Relaxed structures from a DFT study of the aqueous cleavage of the Hf-N bond of Hf(OH)3-NHHf(OH)3 (a cluster model of the oxidised surface of a nitride of Hf) by HF2⁻; 3 further explicit waters

They can include metastable forms and fragments. Learned potentials proposed many of the starting structures.

The reactants' complex (2 F, 14 H, 2 Hf, 1 N and 9 O atoms, charge -1, singlet), relaxed in B3LYP-D4 in a continuum of water:
28
pbc="F F F"
O -2.264 2.441 -0.137
Hf -0.71 1.569 -1.077
O -1.379 1.77 -2.988
O -1.796 -0.371 -0.851
N 0.317 0.914 0.922
Hf 1.284 -1.052 1.205
O -0.485 -1.425 2.523
O 2.67 -0.395 -0.164
O 2.482 -1.285 2.785
F -2.607 -1.236 1.362
F -0.385 -2.061 -2.166
O 0.831 0.181 -2.027
O 0.742 -2.631 0.15
O 0.559 3.137 -1.109
H -3.099 2.009 0.087
H -0.911 1.45 -3.771
H -1.359 -1.129 -1.341
H 1.023 1.639 1.091
H -1.427 -1.351 2.06
H 3.283 0.33 0.026
H 2.718 -2.125 3.202
H 0.437 -0.733 -2.191
H 1.629 0.02 -1.449
H -0.534 -0.931 3.357
H 0.319 -2.516 -0.742
H -2.132 -0.72 0.042
H -0.395 1.063 1.643
H 1.187 3.439 -0.441

The products' complex (2 F, 14 H, 2 Hf, 1 N and 9 O atoms, charge -1, singlet), relaxed in B3LYP-D4 in a continuum of water:
28
pbc="F F F"
O -0.676 -1.004 -0.788
Hf 0.854 -1.548 0.909
O -0.443 -3.07 1.268
O -0.076 -0.128 2.044
N 1.658 -2.959 -0.862
Hf -0.736 2.89 -0.72
O 0.049 4.75 -0.54
O 0.394 1.406 -1.492
O -2.611 2.408 -0.047
F -0.063 2.504 1.166
F -1.481 3.315 -2.545
O -2.651 -0.165 0.923
O 2.249 -2.272 2.19
O 2.076 -0.168 -0.053
H -0.403 -0.138 -1.191
H -0.969 -3.65 0.704
H 0.004 0.819 1.817
H 2.653 -2.828 -1.062
H -0.069 5.411 -1.236
H 1.11 0.962 -0.968
H -3.386 2.606 -0.591
H -1.529 -0.798 -0.327
H -1.845 -0.165 1.49
H -2.706 0.768 0.595
H 3.09 -1.822 2.348
H 1.53 -3.953 -0.656
H 1.162 -2.779 -1.74
H 2.815 -0.39 -0.634

An intermediate (2 F, 14 H, 2 Hf, 1 N and 9 O atoms, charge -1, singlet), relaxed in B3LYP-D4 in a continuum of water:
28
pbc="F F F"
O 0.903 1.053 -2.324
Hf -0.17 1.784 -0.692
O 1 3.378 -0.296
O -1.545 2.792 -1.823
N 1.149 0.239 0.433
Hf 0.652 -1.676 1.523
O 2.208 -2.792 0.88
O -0.535 -2.142 -0.147
O -0.978 -0.319 2.352
F -0.335 -3.04 2.643
F 1.754 -1.071 3.106
O 1.018 -1.693 -2.456
O -1.63 0.034 -0.967
O -1.195 1.908 1.165
H 0.633 1.377 -3.195
H 0.937 3.973 0.463
H -2.281 2.374 -2.29
H 1.898 -0.012 -0.222
H 2.213 -3.252 0.029
H -1.281 -0.87 -0.654
H -1.852 -0.692 2.543
H -1.118 0.605 1.907
H -1.07 -2.946 -0.194
H 0.488 -1.938 -1.667
H -2.5 0.153 -0.557
H 1.001 -0.703 -2.444
H 1.614 0.833 1.13
H -0.978 2.644 1.754

An intermediate (2 F, 14 H, 2 Hf, 1 N and 9 O atoms, charge -1, singlet), relaxed in B3LYP-D4 in a continuum of water:
28
pbc="F F F"
O 1.302 1.585 -1.768
Hf -0.619 1.432 -1.217
O -1.201 3.39 -1.169
O -2.59 0.738 -0.216
N -0.144 -0.761 -0.726
Hf 1.649 -1.425 0.494
O 0 -1.629 2.091
O 2.824 -0.801 -1.043
O 1.965 0.413 1.471
F -1.855 0.103 2.123
F 2.98 -2.26 1.781
O -0.165 1.751 0.985
O 1.264 -3.372 -0.058
O -1.467 1.03 -3.004
H 1.927 0.849 -1.605
H -1.144 3.954 -0.386
H -3.288 1.411 -0.188
H 0.004 -1.167 -1.656
H -0.756 -0.951 2.121
H 2.934 -1.329 -1.846
H 2.157 0.445 2.419
H 0.729 1.313 1.211
H -0.808 1.254 1.556
H -0.418 -2.503 2.124
H 0.556 -3.596 -0.678
H -2.439 0.436 0.739
H -0.985 -1.228 -0.375
H -2.411 0.917 -3.179
